Relaxed structures from a DFT study of Ru on Al's site in InAl7N8 (Cm)

They can include metastable forms and reference structures, such as a clean host or a free molecule. Learned potentials proposed many of the starting structures, and made any amorphous part.

A periodic cell (Al27In4N32Ru, atomic moments summing to 0.8 μB), relaxed in r2SCAN:
64
Lattice="-5.0701 6.3149 5.4776 5.0701 6.3149 -5.4776 -5.1002 6.3149 -5.4806" pbc="T T T"
Al -0.01 10.971 -8.201
N -0.738 9.438 -7.439
Al -2.618 9.468 -7.311
Al -2.527 12.584 -7.274
Al -2.669 15.82 -7.303
N -0.609 12.418 -7.162
N -2.976 6.328 -5.472
In -5.086 6.358 -5.459
Al -5.094 9.543 -5.474
N -3.154 9.486 -5.453
In -0.019 9.499 -5.488
N 2.086 9.502 -5.477
N -2.985 12.636 -5.452
Al -0.033 6.324 -5.449
N 1.919 6.326 -5.447
Al -0.01 12.6 -5.378
Al -5.119 15.807 -5.433
N -3.169 15.798 -5.446
N -5.798 8.101 -4.565
N -0.647 7.796 -4.468
Al -2.529 7.901 -4.529
Al 2.504 7.924 -4.54
N -5.741 10.992 -4.491
Al -2.544 11.06 -4.51
Al -2.54 14.216 -4.523
N -5.752 14.342 -4.464
N -5.75 17.28 -4.463
N -0.677 11.151 -4.417
Al -5.086 11.094 -2.758
N -3.173 4.711 -2.722
N 1.893 4.745 -2.718
Al -0.018 4.756 -2.741
Ru -5.191 7.836 -2.653
N -3.092 7.895 -2.705
Al -0.005 7.876 -2.723
N 1.942 7.867 -2.7
N -3.181 11.041 -2.703
Al -0.022 11.079 -2.695
Al -5.094 14.222 -2.726
N -3.179 14.23 -2.714
N -0.707 6.314 -1.974
N -5.872 9.622 -1.978
N -0.715 12.647 -1.942
Al -2.496 3.162 -1.824
N -0.578 3.173 -1.831
Al -2.598 6.299 -1.817
Al -2.489 9.48 -1.817
N -0.56 9.474 -1.802
Al -7.589 12.641 -1.828
Al -2.599 12.641 -1.819
N -5.666 12.651 -1.818
N -3.141 6.323 0.039
In 0.011 6.36 -0.024
In -5.076 9.474 -0.046
N -2.964 9.482 0.008
Al -7.606 11.063 0.949
Al -2.521 4.749 0.959
N -5.73 7.792 1.007
Al -2.529 7.905 0.958
Al -2.533 11.061 0.956
N -5.729 11.164 0.994
N -3.189 4.778 2.761
Al -5.086 7.889 2.757
N -3.176 7.881 2.764

A periodic cell (Al27In4N32Ru, charge +2, atomic moments summing to 0.9 μB), relaxed in r2SCAN:
64
Lattice="-5.0701 6.3149 5.4776 5.0701 6.3149 -5.4776 -5.1002 6.3149 -5.4806" pbc="T T T"
Al -0.004 10.973 -8.231
N -0.734 9.473 -7.429
Al -2.619 9.473 -7.312
Al -2.583 12.613 -7.292
N -0.589 12.587 -7.26
Al -2.712 15.806 -7.289
N -2.98 6.323 -5.473
Al -5.079 9.541 -5.483
N -3.159 9.481 -5.452
In 0.006 9.484 -5.484
N 2.121 9.474 -5.465
N -2.974 12.634 -5.469
In -5.089 12.655 -5.485
Al -0.035 6.323 -5.444
N 1.918 6.32 -5.449
Al -5.123 15.79 -5.434
N -3.17 15.796 -5.444
Al -2.524 7.899 -4.575
N -0.66 7.795 -4.463
Al 2.464 7.893 -4.53
N -5.768 8.04 -4.484
N -5.741 10.953 -4.465
Al -2.537 11.058 -4.523
N -0.664 11.16 -4.457
Al -2.55 14.215 -4.518
N -5.751 14.33 -4.46
N -5.755 17.275 -4.47
Al -5.065 11.111 -2.75
N -3.181 4.716 -2.714
Al -0.021 4.761 -2.727
N 1.896 4.757 -2.713
Ru -5.154 7.906 -2.692
N -3.172 7.911 -2.718
Al -0.02 7.881 -2.721
N 1.916 7.877 -2.704
N -3.175 11.04 -2.71
Al -0.018 11.079 -2.72
Al -5.096 14.232 -2.721
N -3.186 14.233 -2.713
N -0.72 6.324 -1.961
N -5.836 9.526 -1.965
N -0.72 12.65 -1.96
Al -2.495 3.15 -1.824
N -0.575 3.167 -1.816
Al -2.587 6.267 -1.795
Al -2.474 9.521 -1.797
N -0.567 9.479 -1.812
Al -7.586 12.641 -1.834
N -5.667 12.639 -1.811
Al -2.606 12.648 -1.825
N -3.146 6.317 0.036
In -5.054 9.491 0.038
N -2.96 9.48 0.009
Al -5.072 6.316 0.115
Al -2.522 4.735 0.965
N -5.738 7.799 1.01
Al -2.523 7.901 0.965
Al -7.615 11.058 0.952
Al -2.534 11.063 0.958
N -5.741 11.172 1.004
N -3.173 4.763 2.768
Al -5.079 7.892 2.759
N -3.17 7.883 2.764
In -5.043 6.295 5.442

A periodic cell (Al27In4N32Ru, charge +5), relaxed in r2SCAN:
64
Lattice="-5.0701 6.3149 5.4776 5.0701 6.3149 -5.4776 -5.1002 6.3149 -5.4806" pbc="T T T"
Al 0.007 10.928 -8.242
N -0.735 9.474 -7.407
Al -2.621 9.472 -7.315
Al -2.648 12.62 -7.295
N -0.596 12.678 -7.321
Al -2.766 15.791 -7.272
N -2.988 6.318 -5.458
In 0.016 9.477 -5.475
Al -5.062 9.564 -5.509
In -5.088 12.64 -5.461
N -2.964 12.627 -5.468
Al -0.036 6.315 -5.437
N 1.924 6.313 -5.44
N -3.166 9.481 -5.447
N 2.144 9.451 -5.445
Al -5.11 15.771 -5.432
N -3.161 15.795 -5.435
Al -2.506 7.907 -4.646
Al 2.4 7.872 -4.511
Al -2.528 11.052 -4.52
N -0.657 11.151 -4.46
Al -2.557 14.214 -4.508
N -5.765 17.26 -4.462
N -0.67 7.788 -4.449
N -5.723 8.01 -4.4
N -5.747 10.915 -4.433
N -5.741 14.318 -4.445
N -3.19 4.71 -2.699
Al -0.026 4.757 -2.717
N 1.89 4.756 -2.703
Ru -5.114 7.901 -2.705
N -3.28 7.922 -2.709
Al -0.037 7.881 -2.707
N 1.895 7.878 -2.697
N -3.17 11.041 -2.705
Al -5.045 11.134 -2.739
Al -0.013 11.071 -2.722
Al -5.098 14.224 -2.7
N -3.193 14.228 -2.708
N -5.774 9.433 -1.971
N -0.722 12.647 -1.96
N -0.73 6.322 -1.937
Al -2.496 3.127 -1.816
N -0.578 3.162 -1.806
N -0.566 9.477 -1.803
Al -2.441 9.598 -1.752
Al -7.587 12.636 -1.833
N -5.667 12.625 -1.791
Al -2.61 12.662 -1.818
Al -2.569 6.193 -1.74
In 0.037 12.549 -0.065
N -2.953 9.468 0.019
N -3.147 6.302 0.052
In -5.037 9.491 0.101
Al -5.053 6.317 0.171
Al -2.53 4.713 0.993
N -5.742 7.796 1.022
Al -2.517 7.888 0.98
Al -7.616 11.054 0.965
Al -2.545 11.068 0.98
N -5.746 11.172 1.014
N -3.162 4.748 2.788
Al -5.071 7.894 2.772
N -3.163 7.877 2.772

A periodic cell (Al27In4N32Ru, charge +4, atomic moments summing to 0.8 μB), relaxed in r2SCAN:
64
Lattice="-5.0701 6.3149 5.4776 5.0701 6.3149 -5.4776 -5.1002 6.3149 -5.4806" pbc="T T T"
Al 0 10.942 -8.252
N -0.737 9.476 -7.423
Al -2.622 9.47 -7.324
Al -2.638 12.615 -7.301
N -0.586 12.656 -7.311
Al -2.756 15.792 -7.287
N -2.992 6.318 -5.476
N 1.918 6.313 -5.45
N -3.167 9.478 -5.458
In 0.01 9.476 -5.487
N 2.133 9.456 -5.46
Al -5.069 9.554 -5.513
In -5.09 12.646 -5.477
N -2.972 12.627 -5.477
Al -0.038 6.317 -5.448
Al -5.12 15.773 -5.438
N -3.168 15.791 -5.449
Al -2.514 7.899 -4.64
N -0.671 7.789 -4.461
Al 2.411 7.875 -4.525
Al -2.533 11.052 -4.53
N -0.661 11.153 -4.468
Al -2.558 14.212 -4.517
N -5.75 14.316 -4.459
N -5.764 17.265 -4.475
N -5.747 8.024 -4.424
N -5.748 10.921 -4.45
Al -5.051 11.132 -2.752
N -3.191 4.71 -2.714
Al -0.027 4.756 -2.732
N 1.89 4.756 -2.717
Ru -5.118 7.904 -2.712
N -3.253 7.92 -2.723
Al -0.039 7.88 -2.72
N 1.895 7.874 -2.707
N -3.175 11.041 -2.716
Al -0.02 11.073 -2.729
Al -5.1 14.228 -2.717
N -3.195 14.229 -2.717
N -0.733 6.32 -1.954
N -5.801 9.457 -1.995
N -0.726 12.65 -1.968
Al -2.498 3.131 -1.826
N -0.58 3.163 -1.819
Al -2.578 6.207 -1.762
N -0.574 9.476 -1.814
Al -2.457 9.576 -1.771
Al -7.589 12.638 -1.843
N -5.671 12.628 -1.808
Al -2.612 12.658 -1.827
In 0.031 12.56 -0.067
N -3.152 6.305 0.039
N -2.965 9.472 0.008
Al -5.065 6.319 0.143
In -5.047 9.488 0.078
Al -7.622 11.053 0.947
Al -2.533 4.715 0.976
N -5.746 7.796 1.009
Al -2.522 7.895 0.968
Al -2.541 11.06 0.96
N -5.75 11.171 0.999
N -3.17 4.751 2.773
Al -5.076 7.891 2.758
N -3.171 7.878 2.76

A periodic cell (Al27In4N32Ru, charge -2, atomic moments summing to 2.5 μB), relaxed in r2SCAN:
64
Lattice="-5.0701 6.3149 5.4776 5.0701 6.3149 -5.4776 -5.1002 6.3149 -5.4806" pbc="T T T"
Al -0.06 11.06 -8.185
N -0.774 9.496 -7.443
Al -2.676 9.524 -7.318
Al 2.503 9.487 -7.283
Al -2.554 12.639 -7.267
N -0.652 12.625 -7.263
Al -2.662 15.813 -7.266
N -3.385 9.823 -5.631
N 2.027 9.492 -5.47
In -5.017 6.397 -5.442
In -0.15 9.445 -5.436
In -5.099 12.621 -5.448
Al -0.053 12.643 -5.427
N -2.997 12.689 -5.432
Al -5.141 15.82 -5.413
N -3.199 15.775 -5.413
Al 2.426 7.903 -4.505
Ru -2.62 8.142 -4.54
Al -2.576 11.073 -4.516
Al -2.566 14.235 -4.5
N -5.778 14.334 -4.454
N -5.757 17.306 -4.455
N -0.41 7.694 -4.422
N -5.85 8.036 -4.44
N -5.84 10.964 -4.433
N -0.693 11.202 -4.44
N -3.218 4.736 -2.692
Al -0.043 4.766 -2.716
N 1.871 4.806 -2.748
Al -5.159 7.929 -2.693
Al -0.025 7.877 -2.682
Al -5.136 11.042 -2.717
N -3.22 11.06 -2.698
Al -0.044 11.087 -2.696
Al -5.135 14.244 -2.708
N -3.222 14.237 -2.699
N 1.895 7.891 -2.644
N -3.332 7.924 -2.417
N -0.749 6.314 -1.916
N -5.856 9.507 -1.932
N -0.729 12.654 -1.926
N -0.663 3.169 -1.828
Al -2.645 6.337 -1.789
Al -2.515 9.469 -1.832
N -0.588 9.49 -1.782
Al -7.603 12.631 -1.837
N -5.678 12.64 -1.831
Al -2.614 12.642 -1.811
N -8.043 12.446 -0.092
Al -0.112 3.199 0.034
In -5.046 9.465 -0.01
N -2.946 9.511 0.04
Al -5.117 12.589 0.032
N -3.152 12.617 0.007
N -3.182 6.314 0.075
Al -2.604 4.728 0.97
N -5.756 7.799 1.024
Al -2.554 7.913 0.961
Al -7.628 11.042 0.969
N -5.751 11.125 1.024
Al -2.528 11.092 0.954
N -3.216 4.75 2.76
Al -5.121 7.897 2.773
N -3.205 7.899 2.764

A periodic cell (Al55In8N64Ru, charge -1, atomic moments summing to 1.7 μB), relaxed in r2SCAN:
128
Lattice="-10.1702 -6.3149 -0.003 10.1702 -6.3149 0.003 0.0301 -6.3149 10.9582" pbc="T T T"
N -2.942 -9.488 0.006
In 5.022 -9.524 0.025
Al -0.019 -9.43 0.015
Al -5.128 -6.362 0.015
N -3.162 -6.331 0.016
In 0.017 -6.321 0.005
N 2.125 -6.278 0.009
Al 5.07 -6.329 0.041
N 7.025 -6.316 0.03
N -2.999 -3.164 0.006
Al -0.02 -3.163 0.042
N 1.927 -3.19 0.031
Al 2.543 -7.873 0.948
Al -2.558 -4.743 0.95
Al -2.492 -11.062 0.953
Ru 2.382 -11.086 1.012
N -0.589 -10.934 1.021
N -0.685 -7.994 1.029
Al -7.597 -7.932 0.951
Al -2.547 -7.895 0.959
Al 7.63 -7.906 0.95
N -5.718 -7.831 1.02
N 4.43 -7.786 1.017
N -5.702 -4.935 1.025
N 4.436 -4.864 1.023
Al 2.556 -4.736 0.957
N -0.674 -4.628 1.015
N -0.663 -1.691 1.011
N -3.16 -11.074 2.759
Al -0.005 -11.025 2.807
N -8.26 -7.918 2.763
Al -5.092 -7.882 2.761
N -3.184 -7.876 2.769
Al -0.011 -7.911 2.758
N 1.905 -7.897 2.773
Al 5.078 -7.885 2.755
N 6.992 -7.88 2.764
Al -5.116 -4.774 2.763
N -3.187 -4.761 2.767
Al 5.092 -4.761 2.757
Al -0.014 -4.72 2.755
N 1.908 -4.716 2.764
Al -0.007 -1.597 2.752
N 1.841 -10.999 3.059
N -0.734 -9.456 3.535
N -5.796 -6.336 3.54
N 4.382 -6.318 3.524
N -0.711 -3.16 3.523
Al 7.569 -9.48 3.65
Al -2.489 -12.642 3.655
N -0.584 -12.645 3.669
Al 2.486 -12.628 3.676
Al -7.576 -9.473 3.651
N -5.651 -9.485 3.667
Al -2.604 -9.468 3.656
N 4.524 -9.472 3.672
Al 2.604 -9.448 3.691
Al -2.495 -6.316 3.654
N -0.575 -6.312 3.669
Al 2.489 -6.31 3.651
N 1.951 -12.651 5.535
In -5.059 -12.63 5.475
N -2.95 -12.631 5.486
Al 0.007 -12.633 5.515
In -10.144 -9.472 5.47
N -8.031 -9.475 5.479
Al -5.088 -9.477 5.517
N -3.141 -9.476 5.509
In 0.045 -9.468 5.471
Al 5.082 -9.478 5.514
N 7.035 -9.478 5.508
N 2.148 -9.449 5.526
In -5.06 -6.324 5.485
N -2.95 -6.32 5.488
Al -0.005 -6.314 5.516
N 1.951 -6.31 5.504
Al -2.516 -14.212 6.432
Al 2.57 -14.213 6.435
Al -2.511 -11.053 6.434
Al 2.565 -11.051 6.434
Al 7.652 -11.058 6.439
Al -7.603 -11.046 6.43
Al -2.518 -7.896 6.438
Al 2.576 -7.89 6.436
N -0.644 -14.097 6.488
N -0.633 -11.161 6.488
N -5.724 -10.94 6.49
N 4.448 -10.942 6.494
N -5.72 -8.017 6.498
N 4.457 -8.009 6.489
N -0.644 -7.781 6.491
N -0.641 -4.848 6.492
N -3.155 -14.235 8.238
Al 0.016 -14.193 8.229
N 1.927 -14.174 8.213
N -8.244 -11.066 8.226
Al 0.012 -11.068 8.236
N 1.926 -11.067 8.244
Al -5.068 -11.035 8.233
N -3.151 -11.036 8.239
Al 5.09 -11.043 8.236
N 7.005 -11.041 8.245
Al -5.075 -7.92 8.243
N -3.158 -7.914 8.247
Al 0.015 -7.875 8.233
N 1.926 -7.895 8.209
Al 5.106 -7.921 8.227
Al 0.013 -4.755 8.236
N -0.686 -12.632 9.003
N -5.775 -9.48 8.999
N 4.401 -9.477 9.002
N -0.688 -6.313 9.006
Al -2.472 -15.794 9.124
N -0.573 -15.79 9.121
Al 2.496 -15.766 9.12
Al -7.534 -12.649 9.065
N -5.614 -12.642 9.107
Al -2.578 -12.637 9.132
Al 2.606 -12.631 9.137
N 4.534 -12.636 9.149
Al 7.601 -12.634 9.138
Al -2.482 -9.476 9.143
N -0.556 -9.471 9.146
Al 2.504 -9.471 9.137
N -7.981 -12.839 10.814
N 1.87 -15.555 10.86
In -10.064 -12.643 10.948
In 5.145 -9.506 10.951

A periodic cell (Al55In8N64Ru, charge +1), relaxed in r2SCAN:
128
Lattice="-10.1702 -6.3149 -0.003 10.1702 -6.3149 0.003 0.0301 -6.3149 10.9582" pbc="T T T"
N -2.935 -9.479 0.007
Al -0.093 -9.446 0.013
Al -5.108 -6.351 0.012
N -3.165 -6.315 0.026
N 2.122 -6.301 0.006
Al 5.079 -6.317 0.035
N 7.033 -6.317 0.03
N -2.972 -3.162 0.008
Al -0.02 -3.165 0.037
N 1.933 -3.161 0.03
Al -2.517 -11.058 0.956
Ru 2.418 -11.003 0.968
N -0.603 -10.942 1.013
N -0.663 -7.995 1.019
Al -7.597 -7.94 0.973
Al -2.541 -7.889 0.962
Al 7.635 -7.902 0.963
N -5.73 -7.801 1.014
Al 2.573 -7.833 0.974
N 4.439 -7.785 1.018
N -5.758 -4.88 1.008
N 4.439 -4.856 1.017
Al -2.533 -4.738 0.954
Al 2.559 -4.734 0.961
N -0.658 -4.625 1.017
N -0.656 -1.702 1.02
N -3.159 -11.072 2.759
Al 5.073 -11.073 2.778
Al -0.053 -11.041 2.789
N -8.257 -7.912 2.764
Al -5.081 -7.883 2.759
N -3.174 -7.877 2.766
Al -0.01 -7.907 2.76
N 1.914 -7.913 2.765
Al 5.092 -7.876 2.762
N 6.998 -7.88 2.767
N -3.188 -4.758 2.756
Al 5.09 -4.758 2.759
Al -0.003 -4.721 2.757
N 1.914 -4.719 2.767
Al -0.009 -1.605 2.761
N 1.883 -11.03 2.864
N -0.708 -9.467 3.527
N -5.792 -6.322 3.527
N 4.385 -6.319 3.525
N -0.707 -3.164 3.523
Al 2.507 -12.671 3.695
Al -2.494 -12.639 3.659
N -0.573 -12.64 3.67
Al -7.566 -9.481 3.656
N -5.646 -9.477 3.665
Al -2.598 -9.471 3.657
N 4.52 -9.473 3.669
Al 7.575 -9.477 3.655
Al 2.62 -9.43 3.698
Al -2.489 -6.317 3.653
N -0.567 -6.314 3.664
Al 2.496 -6.308 3.659
In -5.06 -12.631 5.479
N -2.949 -12.631 5.485
Al -0.011 -12.632 5.523
N 1.942 -12.632 5.518
N -8.034 -9.474 5.482
Al -5.086 -9.474 5.517
N -3.136 -9.473 5.506
In 0.02 -9.473 5.483
N 2.131 -9.469 5.501
Al 5.09 -9.476 5.525
N 7.036 -9.475 5.507
In -5.052 -6.319 5.485
N -2.945 -6.318 5.484
Al -0.006 -6.315 5.514
N 1.948 -6.313 5.506
In 0.023 -3.159 5.476
Al -2.518 -14.208 6.432
Al 2.568 -14.212 6.434
Al -2.518 -11.054 6.434
Al 7.655 -11.055 6.435
Al -7.6 -11.05 6.425
Al 2.567 -11.05 6.443
Al -2.515 -7.895 6.435
Al 2.568 -7.89 6.438
N -0.641 -14.098 6.493
N -0.64 -11.165 6.497
N -5.725 -10.939 6.494
N 4.444 -10.941 6.494
N -5.726 -8.009 6.496
N 4.444 -8.01 6.493
N -0.638 -7.78 6.494
N -0.637 -4.85 6.493
N -3.158 -14.229 8.24
Al 0.004 -14.184 8.231
N 1.923 -14.181 8.239
N -8.242 -11.067 8.242
Al 0.01 -11.068 8.238
N 1.927 -11.067 8.247
Al -5.063 -11.034 8.229
N -3.156 -11.034 8.242
Al 5.098 -11.036 8.235
N 7.011 -11.037 8.243
Al -5.067 -7.91 8.234
N -3.156 -7.913 8.243
Al 0.009 -7.88 8.234
N 1.927 -7.877 8.246
Al 5.103 -7.921 8.23
Al 0.008 -4.753 8.23
N -0.692 -12.629 9.005
N -5.773 -9.476 9.002
N 4.4 -9.475 9.007
N -0.688 -6.313 8.995
Al -2.48 -15.79 9.12
N -0.56 -15.786 9.129
Al 2.521 -15.773 9.077
Al -7.536 -12.634 9.083
N -5.632 -12.634 9.129
Al -2.581 -12.63 9.128
Al 2.617 -12.623 9.134
N 4.537 -12.632 9.147
Al 7.591 -12.631 9.129
Al -2.473 -9.475 9.131
N -0.553 -9.471 9.147
Al 2.511 -9.475 9.136
N 1.915 -15.7 10.942
N -8.011 -12.687 10.933
In 0.022 -6.344 10.942
In 0.041 -12.625 10.954
In -5.049 -9.477 10.953
In 5.147 -9.49 10.953

A periodic cell (Al55In8N64Ru, charge +3, atomic moments summing to 1.7 μB), relaxed in r2SCAN:
128
Lattice="-10.1702 -6.3149 -0.003 10.1702 -6.3149 0.003 0.0301 -6.3149 10.9582" pbc="T T T"
N -2.938 -9.47 0.009
Al -0.168 -9.457 0.016
N 1.925 -9.473 0.022
N -8.064 -6.302 0.015
N -3.176 -6.306 0.029
N 2.125 -6.315 0.007
Al 5.08 -6.306 0.032
N 7.037 -6.323 0.03
N -2.967 -3.171 0.014
Al -0.021 -3.176 0.032
N 1.932 -3.155 0.028
Al -2.556 -11.055 0.963
Ru 2.444 -11.033 0.959
N -0.632 -10.95 1.012
Al -7.61 -7.976 1.002
N -0.658 -7.992 1.019
Al -2.542 -7.885 0.967
Al 7.632 -7.906 0.974
N -5.754 -7.772 1.009
Al 2.587 -7.805 1.009
N 4.444 -7.789 1.023
N -5.843 -4.852 1.014
N 4.44 -4.849 1.018
Al -2.521 -4.74 0.96
Al 2.56 -4.738 0.963
N -0.654 -4.63 1.017
N -0.649 -1.714 1.024
N -3.163 -11.07 2.766
Al 5.09 -11.058 2.835
Al -0.118 -11.042 2.782
N 1.907 -11.041 2.772
N -8.265 -7.921 2.77
Al -5.083 -7.88 2.761
N -3.18 -7.874 2.762
Al -0.015 -7.901 2.764
N 1.91 -7.909 2.768
Al 5.101 -7.863 2.771
N 7.001 -7.88 2.771
N -3.199 -4.754 2.75
Al 5.085 -4.753 2.765
Al -0.004 -4.723 2.76
N 1.913 -4.72 2.762
Al -0.016 -1.613 2.771
N -0.707 -9.465 3.525
N -5.8 -6.311 3.519
N 4.379 -6.315 3.525
N -0.713 -3.168 3.523
Al 2.511 -12.715 3.712
Al -2.503 -12.637 3.666
N -0.567 -12.638 3.668
Al -7.571 -9.495 3.666
N -5.653 -9.469 3.66
Al -2.608 -9.467 3.663
N 4.515 -9.464 3.67
Al 7.577 -9.473 3.664
Al 2.63 -9.383 3.712
Al -2.491 -6.319 3.657
N -0.573 -6.314 3.662
Al 2.493 -6.297 3.668
In -5.06 -12.631 5.48
N -2.952 -12.632 5.488
Al -0.022 -12.632 5.53
N 1.937 -12.627 5.51
N -8.042 -9.471 5.484
Al -5.09 -9.475 5.516
N -3.143 -9.474 5.506
In 0.005 -9.474 5.49
N 2.121 -9.479 5.491
Al 5.09 -9.471 5.54
N 7.027 -9.474 5.507
In -5.054 -6.319 5.494
N -2.953 -6.316 5.481
Al -0.016 -6.315 5.514
N 1.94 -6.319 5.507
In 0.015 -3.16 5.477
Al -2.522 -14.208 6.433
Al 2.561 -14.214 6.433
Al -7.608 -11.052 6.408
Al -2.522 -11.053 6.434
Al 2.565 -11.05 6.446
Al 7.648 -11.053 6.433
Al -2.522 -7.895 6.431
Al 2.559 -7.893 6.434
N -0.645 -14.101 6.495
N -0.645 -11.165 6.499
N -5.734 -10.94 6.493
N 4.439 -10.94 6.495
N -5.736 -8.011 6.494
N 4.432 -8.005 6.496
N -0.645 -7.78 6.492
N -0.646 -4.85 6.488
N -3.167 -14.223 8.244
Al -0.002 -14.183 8.231
N 1.92 -14.187 8.249
N -8.252 -11.069 8.235
Al 0.008 -11.071 8.237
N 1.926 -11.071 8.249
Al -5.061 -11.035 8.218
N -3.162 -11.035 8.245
Al 5.094 -11.036 8.236
N 7.007 -11.035 8.242
Al -5.068 -7.904 8.225
N -3.161 -7.918 8.243
Al 0 -7.889 8.227
Al 5.097 -7.926 8.227
Al -0.003 -4.752 8.218
N 1.92 -7.877 8.255
Al 2.527 -15.785 9.032
Al -7.545 -12.628 9.035
N -0.694 -12.631 9.007
N -5.777 -9.481 9.003
N 4.398 -9.473 9.009
N -0.69 -6.315 8.98
Al -2.492 -15.788 9.114
N -0.558 -15.789 9.135
N -5.654 -12.628 9.142
Al -2.577 -12.628 9.121
Al 2.621 -12.624 9.132
N 4.539 -12.635 9.15
Al 7.576 -12.632 9.118
Al -2.468 -9.478 9.123
N -0.553 -9.474 9.15
Al 2.512 -9.481 9.132
In -5.03 -15.797 10.95
Al -5.054 -12.687 10.944
In 10.095 -12.668 10.937
In 0.042 -12.622 10.949
In -5.015 -9.43 10.923

A periodic cell (Al55In8N64Ru, charge -3, atomic moments summing to 1.7 μB), relaxed in r2SCAN:
128
Lattice="-10.1702 -6.3149 -0.003 10.1702 -6.3149 0.003 0.0301 -6.3149 10.9582" pbc="T T T"
In 0.087 -12.552 0.049
N -3.001 -9.512 0.007
Al -5.036 -6.4 0.009
In -0.071 -6.306 0.046
Al 5.039 -6.322 0.039
N 6.966 -6.312 0.03
N 2.066 -6.213 0.008
N 1.884 -3.168 0.037
In 4.726 -9.593 0.08
Al 0.013 -9.504 0.063
Al -0.105 -3.159 0.068
Ru 2.263 -10.795 0.708
Al 7.583 -7.916 0.937
Al -2.6 -11.075 0.971
Al -7.621 -7.921 0.959
Al -2.524 -7.944 0.955
N -5.739 -7.819 1.026
Al 2.527 -7.791 0.955
N 4.408 -7.737 1.036
Al -2.895 -4.76 0.967
N 4.398 -4.847 1.028
Al 2.512 -4.703 0.962
N -0.8 -4.613 1.031
N -0.693 -1.653 1.017
N -0.782 -10.939 1.073
N -0.675 -8.033 1.05
N -4.896 -4.97 1.066
Al -0.082 -4.709 2.743
N -3.227 -11.072 2.792
Al -0.011 -11.023 2.762
N -8.272 -7.906 2.769
Al -5.094 -7.862 2.758
N -3.183 -7.88 2.782
Al -0.014 -7.924 2.768
N 1.893 -7.886 2.779
Al 5.066 -7.877 2.756
N 6.98 -7.877 2.786
Al 10.147 -7.89 2.752
Al -5.011 -4.771 2.83
Al 5.043 -4.752 2.77
N 1.869 -4.705 2.772
N 1.836 -11.029 2.946
N -3.094 -4.758 2.946
N -5.804 -6.317 3.541
N 4.352 -6.313 3.536
Al 2.477 -12.604 3.646
Al -7.602 -9.462 3.65
N -0.738 -9.466 3.552
Al 2.595 -9.486 3.618
N -0.691 -3.127 3.55
Al -2.503 -12.632 3.657
N -0.6 -12.632 3.682
N -5.675 -9.465 3.672
Al -2.612 -9.476 3.665
N 4.523 -9.472 3.676
Al 7.598 -9.46 3.693
Al -2.464 -6.33 3.697
N -0.556 -6.327 3.695
Al 2.458 -6.303 3.659
In 0.029 -15.788 5.498
In -5.065 -12.628 5.473
N -2.957 -12.631 5.495
Al -0.004 -12.629 5.515
N 1.943 -12.63 5.513
N -8.031 -9.468 5.482
Al -5.1 -9.47 5.52
N -3.15 -9.477 5.52
In 0.044 -9.472 5.478
Al 5.075 -9.467 5.518
N 7.029 -9.466 5.541
N 2.149 -9.449 5.49
In -5.055 -6.317 5.481
N -2.947 -6.337 5.526
Al -0.005 -6.319 5.535
N 1.943 -6.305 5.515
Al -2.517 -14.21 6.443
Al 2.569 -14.192 6.417
Al -2.517 -11.054 6.444
Al -7.603 -11.043 6.431
Al 2.555 -11.038 6.428
Al 2.562 -7.89 6.441
N -0.646 -14.092 6.501
N -0.641 -11.16 6.495
Al 7.643 -11.059 6.456
N -5.724 -10.941 6.491
N 4.44 -10.937 6.494
N -5.723 -8.002 6.493
N 4.442 -8.002 6.493
Al -2.517 -7.904 6.464
N -0.64 -7.788 6.513
N -0.65 -4.854 6.507
N -3.165 -14.248 8.226
N 1.921 -14.157 8.171
N -8.254 -11.061 8.209
Al -0.001 -11.06 8.246
Al -5.063 -11.031 8.243
N -3.15 -11.049 8.243
N 1.913 -11.047 8.234
Al 5.07 -11.037 8.243
N -3.168 -7.904 8.247
N 1.915 -7.872 8.222
Al 5.095 -7.915 8.23
Al 0.021 -14.205 8.251
Al 5.092 -14.221 8.253
Al 10.173 -11.072 8.266
N 6.985 -11.047 8.256
Al 0 -7.869 8.269
N -0.662 -12.636 8.996
N -5.772 -9.465 8.954
N 4.37 -9.469 8.998
N -0.698 -6.311 9.039
Al -2.486 -15.801 9.141
N -0.594 -15.8 9.132
Al 2.506 -15.75 9.086
Al -2.546 -12.664 9.115
Al -7.542 -12.615 9.133
N -5.615 -12.64 9.119
Al 2.562 -12.625 9.144
N 4.497 -12.625 9.147
Al 2.471 -9.453 9.147
Al 7.59 -12.636 9.161
Al -2.53 -9.471 9.186
N -0.583 -9.472 9.152
N 1.825 -15.31 10.745
N -7.978 -12.818 10.881
N -3.038 -12.783 10.905
N -3.06 -9.427 10.949
In 5.103 -9.493 10.952
